Relaxed surfaces of Zr8ON2 (C2/m)

Miller indices refer to the conventional cell with roughly a = 10.3 Å, b = 7.7 Å, c = 4.9 Å, beta = 91.3°. A slab's termination, or an adsorbate's site, needn't be the most stable one. Unless it was free, the lattice is the bulk crystal's, which may come from another functional.

A (221) slab (8 N, 4 O and 32 Zr atoms), relaxed in r2SCAN:
44
Lattice="6.4207 0 0 -1.9917 11.6075 0 0 0 25.4117" pbc="T T F"
N 1.436 0.806 7.979
Zr 4.838 7.545 8.431
Zr -0.216 1.791 8.662
Zr 2.931 1.945 8.748
O 4.69 3.459 8.699
Zr 0.045 4.846 8.739
Zr -0.503 10.539 8.886
Zr 3.308 5.105 9.131
Zr 1.365 7.74 9.102
Zr 2.609 10.858 9.17
N -0.532 8.393 10.092
N 1.449 5.695 10.159
Zr 4.766 3.419 11.08
Zr 4.052 9.07 11.071
Zr -0.486 6.365 11.326
Zr 0.106 0.538 11.386
Zr 1.404 3.592 11.41
O 2.668 10.803 11.383
Zr 0.803 9.46 11.51
Zr 3.239 0.898 11.624
Zr 2.62 6.609 11.796
N 1.478 1.58 12.729
N -0.426 4.29 12.683
Zr 2.861 10.869 13.616
Zr 4.234 4.972 13.788
Zr 4.678 8.018 13.902
Zr -0.352 2.279 14.002
Zr 0.946 5.332 14.026
O 2.813 6.675 14.029
Zr -0.454 11.113 14.086
Zr 2.707 2.452 14.332
Zr 1.429 8.407 14.341
N 6.023 0.175 15.252
N -0.408 9.084 15.32
Zr 2.872 6.62 16.241
Zr 4.164 0.765 16.281
Zr 4.116 9.737 16.309
Zr -0.437 6.939 16.526
Zr 1.007 1.024 16.673
O 2.783 2.411 16.712
Zr 4.541 3.926 16.664
Zr 1.267 4.079 16.75
Zr 0.643 9.932 16.98
N -0.384 5.064 17.432

A (11-2) slab (10 N, 5 O and 40 Zr atoms), relaxed in r2SCAN:
55
Lattice="6.4207 0 0 -2.8704 13.1866 0 0 0 26.0002" pbc="T T F"
Zr 3.932 5.534 7.741
Zr 0.489 4.925 7.828
Zr 3.849 11.122 8.031
N 5.072 3.848 8.291
Zr 0.317 10.506 8.528
O -2.733 13.176 8.506
N -1.538 9.349 8.728
Zr -0.214 2.078 8.809
Zr 3.173 2.828 8.907
Zr 3.061 8.198 9.015
Zr -0.261 7.629 9.361
Zr -0.966 13.029 9.76
Zr 2.151 12.584 10.007
Zr 1.961 5.322 10.25
Zr 5.078 4.753 10.567
N 0.346 11.427 10.581
O 1.733 7.492 10.659
N 3.112 3.55 10.99
Zr -1.57 10.182 11.016
Zr 1.556 9.659 11.139
Zr 1.294 2.376 11.377
Zr 4.472 1.91 11.657
Zr 3.675 7.306 11.98
Zr 0.367 6.867 12.328
Zr 3.638 12.729 12.576
N 4.993 5.686 12.77
Zr 0.294 12.216 12.79
O -0.087 1.745 13
Zr 3.083 4.46 13.21
N -1.616 10.991 13.23
Zr -0.26 3.947 13.425
Zr 3.01 9.809 13.672
Zr -0.298 9.371 14.02
Zr 1.776 1.579 14.343
Zr 4.953 1.114 14.623
Zr 1.822 7.017 14.861
Zr 4.947 6.494 14.985
N 0.265 13.126 15.01
O 1.645 9.184 15.341
N 3.031 5.249 15.419
Zr -1.701 11.923 15.433
Zr 1.416 11.354 15.75
Zr 1.226 4.092 15.994
Zr 4.343 3.648 16.24
Zr 3.638 9.047 16.64
Zr 0.317 8.478 16.985
Zr 3.075 0.662 17.093
Zr 0.04 1.412 17.191
N -1.506 7.327 17.273
O -0.31 3.5 17.494
Zr 3.06 6.17 17.472
N -1.695 12.828 17.709
Zr -0.472 5.554 17.969
Zr 2.889 11.752 18.173
Zr -0.555 11.142 18.259

A (310) slab (8 N, 4 O and 32 Zr atoms), relaxed in r2SCAN:
44
Lattice="4.8798 0 0 0.1139 12.6258 0 0 0 27.3824" pbc="T T F"
Zr 1.185 9.273 7.561
Zr 3.658 7.31 8.145
N 3.535 5.211 8.517
Zr 1.173 5.274 8.766
Zr 1.129 12.191 8.774
O 4.769 1.311 9.114
Zr 3.678 3.16 9.07
N 1.252 10.112 9.46
Zr 3.652 10.14 9.528
Zr 1.122 8.021 10.329
Zr 1.219 2.344 10.526
Zr 3.585 0.35 10.688
Zr 3.598 5.954 10.694
Zr 1.21 10.922 11.578
N 3.614 10.952 11.651
Zr 1.221 5.151 11.964
O 4.891 7.006 12.162
Zr 3.698 8.869 12.346
N 1.244 3.078 12.603
Zr 3.66 3.103 12.624
Zr 1.11 1.051 13.458
Zr 1.33 7.915 13.725
Zr 3.664 11.732 13.658
Zr 3.77 5.97 13.924
Zr 1.22 3.918 14.758
N 3.636 3.943 14.779
Zr 1.296 10.778 15.036
O 4.869 0.015 15.22
Zr 3.659 1.871 15.419
N 1.38 8.695 15.732
Zr 3.784 8.725 15.805
Zr 1.282 1.067 16.689
Zr 1.295 6.672 16.694
Zr 3.661 4.677 16.856
Zr 3.872 11.626 17.053
Zr 1.341 9.507 17.854
N 3.742 9.535 17.922
Zr 1.202 3.861 18.313
O 0.11 5.71 18.269
Zr 3.707 1.747 18.616
Zr 3.865 7.456 18.608
N 1.344 1.81 18.865
Zr 1.335 12.338 19.237
Zr 3.809 10.375 19.822

A (11-1) slab (12 N, 6 O and 48 Zr atoms), relaxed in r2SCAN:
66
Lattice="6.4207 0 0 -2.957 15.6111 0 0 0 26.5463" pbc="T T F"
O -2.849 15.325 7.685
Zr 3.675 13.31 7.779
Zr 1.896 5.621 7.876
Zr 4.919 5.286 8.375
Zr 0.225 13.065 8.394
Zr 1.793 0.146 8.802
Zr 3.633 7.935 8.783
N -1.574 11.923 8.938
N 3.1 4.218 8.957
Zr 2.014 15.55 9.083
Zr 0.423 7.687 9.235
Zr 1.312 3.11 9.542
Zr 3.111 10.799 9.622
Zr -0.207 10.606 10.024
N 0.263 14.557 10.049
Zr 4.411 2.846 10.061
N 4.958 6.743 10.052
Zr 3.044 5.662 10.889
Zr -1.613 13.43 10.888
Zr -0.211 5.221 11.09
Zr 1.541 13.029 11.06
O -0.068 2.985 11.307
O 1.665 10.796 11.332
Zr 0.085 0.755 11.54
Zr 1.807 8.565 11.611
Zr 3.167 0.33 11.91
Zr -1.533 8.161 11.887
Zr 1.821 3.198 12.615
Zr 3.534 11.013 12.641
N 3.013 7.109 12.744
N -1.684 14.913 12.727
Zr 0.238 10.727 13.045
Zr 4.945 2.88 13.06
Zr 1.234 6.075 13.502
Zr 2.948 13.921 13.486
N 3.156 1.889 13.819
N -1.541 9.692 13.802
Zr 4.359 5.789 13.905
Zr -0.349 13.604 13.931
Zr 1.262 0.86 14.636
Zr 3.006 8.64 14.659
Zr -0.335 8.237 14.935
Zr 4.344 0.435 15.006
O -0.193 6.006 15.214
O 1.54 13.816 15.239
Zr -0.069 3.772 15.486
Zr 1.683 11.58 15.456
Zr 3.085 3.371 15.658
Zr -1.572 11.14 15.657
N 1.209 2.244 16.497
Zr 1.679 6.196 16.523
N 2.935 10.059 16.495
Zr 3.482 13.956 16.486
Zr 4.782 6.002 16.924
Zr 0.16 13.691 17.005
Zr 1.049 9.114 17.311
Zr 5.879 1.252 17.463
N 3.046 4.878 17.608
N -1.628 12.584 17.589
Zr 2.636 1.045 17.745
Zr 4.26 8.867 17.763
Zr 1.247 3.736 18.152
Zr 2.974 11.515 18.171
Zr -0.424 11.181 18.67
Zr 4.218 3.492 18.767
O 4.321 1.477 18.861

A (010) slab (6 N, 3 O and 24 Zr atoms), relaxed in r2SCAN with the first 11 atoms held:
33
Lattice="4.8798 0 0 0.2279 10.2835 0 0 0 24.8843" pbc="T T F"
Zr 1.254 4.054 11.344
Zr 3.853 6.23 11.344
Zr 3.739 1.088 11.893
Zr 1.368 9.195 11.893
O 0 0 13.54
Zr 1.337 1.791 13.54
N 1.357 3.967 13.54
Zr 3.764 4.015 13.54
Zr 1.344 6.269 13.54
N 3.751 6.317 13.54
Zr 3.771 8.493 13.54
Zr 3.666 1.231 7.662
Zr 1.441 9.053 7.662
Zr 1.269 3.986 8.103
Zr 3.839 6.298 8.103
O 0.114 5.142 9.627
N 3.644 1.139 9.725
Zr 1.226 1.178 9.697
Zr 3.639 3.378 9.711
Zr 1.468 6.906 9.711
N 1.464 9.145 9.725
Zr 3.882 9.106 9.697
Zr 3.742 1.12 15.127
Zr 1.366 9.163 15.127
Zr 1.344 4.062 15.791
Zr 3.764 6.221 15.791
Zr 1.243 1.04 17.182
O 0.114 5.142 17.203
Zr 3.864 9.244 17.182
N 3.635 1.145 17.412
Zr 3.801 3.293 17.425
Zr 1.306 6.991 17.425
N 1.473 9.138 17.412

A (110) slab (8 N, 4 O and 32 Zr atoms), relaxed in r2SCAN:
44
Lattice="4.8798 0 0 0.2279 12.8394 0 0 0 27.3146" pbc="T T F"
O 0.457 12.662 7.702
Zr 1.366 4.478 8.163
Zr 1.414 10.932 8.207
Zr 1.245 1.36 8.644
Zr 1.406 7.619 8.808
Zr 3.808 6.183 9.35
Zr 3.926 12.592 9.308
N 1.364 3.191 9.882
N 1.486 9.522 9.877
Zr 3.781 3.176 9.993
Zr 3.906 9.584 10.003
Zr 1.366 5.074 11.196
N 3.785 5.064 11.242
Zr 1.458 11.455 11.202
N 3.871 11.49 11.237
Zr 1.298 1.987 11.743
Zr 1.423 8.413 11.806
Zr 3.678 0.468 12.425
Zr 3.806 6.908 12.437
Zr 3.866 3.763 13.024
Zr 3.987 10.191 13.041
O 0.113 1.814 13.633
O 0.228 8.24 13.682
Zr 1.356 6.29 14.291
Zr 1.462 12.701 14.274
Zr 1.416 3.145 14.878
Zr 1.544 9.585 14.89
Zr 3.799 1.641 15.509
Zr 3.923 8.066 15.572
N 1.437 4.989 16.072
Zr 3.856 4.98 16.119
N 1.579 11.402 16.078
Zr 3.992 11.438 16.113
Zr 1.316 0.47 17.311
Zr 1.44 6.877 17.321
N 3.736 0.531 17.438
N 3.858 6.862 17.433
Zr 1.413 3.87 17.965
Zr 1.524 10.301 18.007
Zr 3.816 2.435 18.507
Zr 3.976 8.693 18.671
Zr 4.036 11.961 19.108
Zr 3.855 5.576 19.152
O 4.993 10.231 19.612

A (22-1) slab (8 N, 4 O and 32 Zr atoms), relaxed in r2SCAN with the first 19 atoms held:
44
Lattice="6.4207 0 0 1.6453 11.4693 0 0 0 25.6427" pbc="T T F"
Zr 1.285 7.702 11.213
Zr 6.469 2.098 11.254
Zr 1.751 4.748 11.395
Zr 3.022 10.513 11.423
Zr 3.139 1.836 11.6
Zr 4.41 7.601 11.628
Zr 4.876 4.647 11.811
Zr 6.113 10.251 11.77
N 1.296 1.058 12.739
O 6.248 8.233 12.821
N 3.133 3.938 12.904
Zr 5.973 0.349 13.832
Zr 6.382 6.214 13.873
Zr 1.29 3.16 14.042
Zr 1.664 8.864 14.015
Zr 2.678 0.248 14.247
Zr 3.052 5.953 14.22
Zr 4.381 2.898 14.389
Zr 4.79 8.764 14.43
O 1.755 11.244 7.844
N 3.054 4.527 7.971
Zr 1.825 9.329 8.542
Zr 1.369 3.626 8.553
Zr 1.8 0.567 8.743
Zr 3.119 6.397 8.919
Zr 4.537 3.558 8.952
Zr 4.997 0.456 9.1
Zr 4.835 9.259 9.18
Zr 6.27 6.16 9.262
O 6.362 4.107 10.225
N 3.019 8.468 10.156
N 4.864 11.322 10.287
O 4.493 0.9 15.416
N 1.186 5.161 15.361
N 3.054 7.976 15.49
Zr 5.708 4.576 16.39
Zr 6.239 10.333 16.383
Zr 1.212 7.23 16.501
Zr 6.316 1.473 16.705
Zr 2.981 10.062 16.729
Zr 2.476 4.444 16.912
Zr 3.083 1.402 17.104
Zr 4.188 7.085 17.078
N 1.388 0.488 17.65

A (112) slab (10 N, 5 O and 40 Zr atoms), relaxed in r2SCAN:
55
Lattice="6.4207 0 0 2.6972 13.3069 0 0 0 25.696" pbc="T T F"
Zr 4.83 12.485 7.702
Zr 7.928 13.12 7.68
Zr 4.951 6.856 7.934
N 3.387 0.886 8.078
O 2.801 11.447 8.244
Zr 7.843 7.468 8.359
Zr 4.46 2.637 8.743
N 5.957 8.606 8.666
Zr 1.436 1.871 8.792
Zr 4.071 9.759 8.933
Zr 7.209 10.405 9.009
Zr 6.589 4.918 9.723
Zr 3.361 5.474 9.846
Zr 3.003 12.7 10.152
N 1.514 6.588 10.359
Zr 6.118 13.265 10.394
O 4.694 3.882 10.584
N 1.458 1.127 10.94
Zr 6.001 7.779 10.9
Zr 2.697 8.318 11.064
Zr 6.048 2.282 11.32
Zr 2.79 2.848 11.399
Zr 4.783 10.623 11.946
Zr 7.878 11.136 12.064
Zr 4.876 5.192 12.394
N 6.114 12.315 12.544
Zr 1.524 5.711 12.607
O 2.87 9.609 12.848
Zr 1.52 0.201 13.089
N 6.047 6.904 13.152
Zr 4.588 0.72 13.302
Zr 4.283 8.082 13.632
Zr 7.378 8.596 13.75
Zr 6.674 3.063 14.297
Zr 3.417 3.629 14.376
Zr 3.044 10.901 14.632
N 1.585 4.785 14.756
Zr 6.16 11.44 14.796
O 4.77 2.03 15.112
Zr 6.044 5.954 15.302
N 4.226 12.63 15.337
Zr 2.738 6.518 15.544
Zr 6.104 0.438 15.85
Zr 2.875 0.994 15.973
Zr 4.952 8.813 16.687
Zr 8.09 9.459 16.763
Zr 1.607 4.041 16.904
Zr 5.004 3.274 16.953
N 6.204 10.613 17.03
Zr 4.319 11.75 17.337
O 2.94 7.772 17.452
N 6.077 5.026 17.618
Zr 7.211 12.363 17.762
Zr 4.234 6.098 18.016
Zr 7.332 6.734 17.994

A (40-1) slab (10 N, 5 O and 40 Zr atoms), relaxed in r2SCAN:
55
Lattice="7.6876 0 0 -3.8438 10.9306 0 0 0 25.6266" pbc="T T F"
Zr 0 2.991 7.812
Zr -2.098 8.105 7.862
Zr 2.098 8.105 7.862
N 0 8.488 7.909
Zr 3.844 2.58 8.104
O 3.844 6.601 8.118
Zr 3.844 10.452 8.353
N 0 4.899 8.712
Zr 2.23 5.1 8.67
Zr 5.457 5.1 8.67
Zr 0 10.334 9.059
Zr 0 7.084 9.808
Zr 1.608 1.51 10.04
Zr 6.08 1.51 10.04
N 3.844 1.664 9.994
Zr 3.844 6.934 10.4
O 3.844 10.885 10.498
Zr 0 3.952 10.685
Zr -2.188 9.372 10.938
Zr 2.188 9.372 10.938
N 0 9.272 10.99
Zr 3.844 3.746 11.211
Zr 3.844 0.586 12.076
Zr -1.661 5.832 12.378
Zr 1.661 5.832 12.378
N 3.844 5.95 12.363
Zr 0 0.326 12.704
O 0 4.306 12.813
Zr 0 8.287 12.922
Zr 1.661 2.781 13.249
Zr 6.026 2.781 13.249
N 3.844 2.662 13.263
Zr 3.844 8.026 13.551
Zr 3.844 4.867 14.415
N 3.844 10.271 14.636
Zr -1.655 10.171 14.688
Zr 1.655 10.171 14.688
Zr 0 4.66 14.941
O 0 8.658 15.129
Zr 3.844 1.678 15.227
N 3.844 6.949 15.633
Zr -1.608 7.102 15.587
Zr 1.608 7.102 15.587
Zr 0 1.529 15.819
Zr 3.844 9.209 16.567
N 0 3.713 16.914
Zr 2.23 3.512 16.956
Zr 5.457 3.512 16.956
Zr 0 9.091 17.273
O 3.844 2.011 17.509
Zr 3.844 6.032 17.523
N 0 0.124 17.718
Zr 2.098 0.508 17.765
Zr 5.589 0.508 17.765
Zr 0 5.621 17.814

A (021) slab (8 N, 4 O and 32 Zr atoms), relaxed in r2SCAN:
44
Lattice="7.9954 0 0 1.518 7.9904 0 0 0 26.0674" pbc="T T F"
Zr 2.314 4.617 7.58
Zr 4.892 6.191 7.808
N 8.934 6.127 7.929
Zr 7.639 7.733 7.996
Zr 0.786 2.15 8.094
O 2.863 2.668 8.504
Zr 5.041 3.096 8.9
Zr 7.606 4.918 9.3
Zr 3.415 0.683 9.427
N 6.175 6.766 9.41
Zr 2.181 7.079 9.473
Zr 2.25 3.526 10.534
Zr 7.498 1.974 10.556
N 6.158 3.709 10.702
Zr 4.782 5.534 10.853
Zr 7.377 7.483 11.072
O 0.003 0.014 11.512
Zr 2.124 0.495 12.041
Zr 4.683 2.485 12.166
N 3.276 4.275 12.358
Zr 1.943 6.005 12.426
Zr 7.207 4.464 12.528
Zr 7.393 1.029 13.539
Zr 6.179 7.479 13.641
N 3.329 1.218 13.709
Zr 1.921 3.009 13.902
Zr 4.481 4.998 14.026
O 6.602 5.479 14.556
Zr 8.741 6.001 14.995
Zr 3.341 7.95 15.214
N 0.446 1.784 15.365
Zr 4.355 1.967 15.534
Zr 7.102 3.519 15.511
Zr 3.189 4.81 16.64
Zr 5.941 6.405 16.595
N 1.948 6.717 16.658
Zr 6.994 0.575 16.768
Zr 1.563 2.397 17.168
O 3.742 2.825 17.564
Zr 5.818 3.343 17.973
Zr 8.478 5.75 18.071
N 7.184 7.356 18.138
Zr 3.231 7.292 18.26
Zr 4.291 0.876 18.488

A (201) slab (6 N, 3 O and 24 Zr atoms), relaxed in r2SCAN with the first 11 atoms held:
33
Lattice="7.6876 0 0 -3.8438 7.1677 0 0 0 24.2138" pbc="T T F"
Zr 0 1.92 11.001
Zr 3.844 5.801 11.192
O 0 4.136 11.289
Zr 3.844 2.47 11.386
Zr 0 6.352 11.578
Zr -1.647 4.122 12.865
Zr 1.647 4.122 12.865
N 3.844 4.113 12.999
N 3.844 0.759 13.079
Zr 1.647 0.75 13.213
Zr 6.04 0.75 13.213
Zr 0 5.635 7.476
O 3.844 0.44 7.914
Zr 0 2.019 8.001
Zr 3.844 2.577 8.052
Zr 3.844 5.861 8.083
Zr 2.206 0.392 9.381
Zr 5.481 0.392 9.381
N 0 0.306 9.54
N 3.844 4.133 9.507
Zr -1.604 4.141 9.638
Zr 1.604 4.141 9.638
Zr 3.844 5.643 14.59
Zr 3.844 2.4 14.657
Zr 0 6.231 14.771
O 0 0.662 14.87
Zr 0 2.871 15.044
N 3.844 0.818 16.323
Zr 1.801 0.672 16.356
Zr 5.887 0.672 16.356
N 0 4.656 16.375
Zr -1.986 4.48 16.662
Zr 1.986 4.48 16.662
